Relaxed crystal structures

LuMgNi2As2 (P63/mmc), relaxed in r2SCAN:
{"group": "P6_3/mmc", "cell": {"a": 3.942, "c": 14.476}, "sites": [["Lu", "2a", 0, 0, 0], ["Mg", "2b", 0, 0, 0.25], ["Ni", "4f", "1/3", "2/3", 0.1452], ["As", "4f", "1/3", "2/3", 0.6222]]}

Lu2Mg17 (R-3m), relaxed in r2SCAN:
{"group": "R-3m", "cell": {"a": 10.123, "c": 15.15}, "sites": [["Lu", "6c", 0, 0, 0.3279], ["Mg", "6c", 0, 0, 0.0995], ["Mg", "9d", 0.5, 0, 0.5], ["Mg", "18f", 0.308, 0, 0], ["Mg", "18h", 0.4957, 0.5043, 0.1524]]}

Lu2Ni17 (R-3m), relaxed in r2SCAN:
{"group": "R-3m", "cell": {"a": 8.163, "c": 11.884}, "sites": [["Lu", "6c", 0, 0, 0.3401], ["Ni", "6c", 0, 0, 0.0991], ["Ni", "9d", 0.5, 0, 0.5], ["Ni", "18f", 0.2944, 0, 0], ["Ni", "18h", 0.4996, 0.5004, 0.1539]]}

Lu2Ni14As3 (R-3m), relaxed in r2SCAN:
{"group": "R-3m", "cell": {"a": 8.222, "c": 12.044}, "sites": [["Lu", "6c", 0, 0, 0.3511], ["Ni", "6c", 0, 0, 0.0982], ["As", "9d", 0.5, 0, 0.5], ["Ni", "18f", 0.3006, 0, 0], ["Ni", "18h", 0.5015, 0.4985, 0.1534]]}

Lu2Ni14As3 (R3m), relaxed in r2SCAN:
{"group": "R3m", "cell": {"a": 8.142, "c": 12.295}, "sites": [["Lu", "3a", 0, 0, 0.3275], ["Lu", "3a", 0, 0, 0.6733], ["Ni", "3a", 0, 0, 0.1053], ["Ni", "3a", 0, 0, 0.9144], ["Ni", "9b", 0.5003, 0.4997, 0.509], ["Ni", "18c", 0.3053, -0.001, 0.011], ["As", "9b", 0.5006, 0.4994, 0.1708], ["Ni", "9b", 0.505, 0.495, 0.85]]}

Lu2Mg2Ni12As3 (R-3m), relaxed in r2SCAN:
{"group": "R-3m", "cell": {"a": 8.348, "c": 12.372}, "sites": [["Lu", "6c", 0, 0, 0.3597], ["Mg", "6c", 0, 0, 0.099], ["As", "9d", 0.5, 0, 0.5], ["Ni", "18f", 0.3066, 0, 0], ["Ni", "18h", 0.4992, 0.5008, 0.1564]]}

LuNi2As2 (I4/mmm), relaxed in r2SCAN:
{"group": "I4/mmm", "cell": {"a": 3.973, "c": 9.775}, "sites": [["Lu", "2a", 0, 0, 0], ["Ni", "4d", 0, 0.5, 0.25], ["As", "4e", 0, 0, 0.3727]]}

Lu2Ni14As3 (R32), relaxed in r2SCAN:
{"group": "R32", "cell": {"a": 8.378, "c": 11.681}, "sites": [["Lu", "6c", 0, 0, 0.3423], ["Ni", "6c", 0, 0, 0.1052], ["Ni", "9e", 0.4972, 0, 0.5], ["As", "9d", 0.2904, 0, 0], ["Ni", "9d", 0.7197, 0, 0], ["Ni", "18f", 0.495, 0.4986, 0.1456]]}
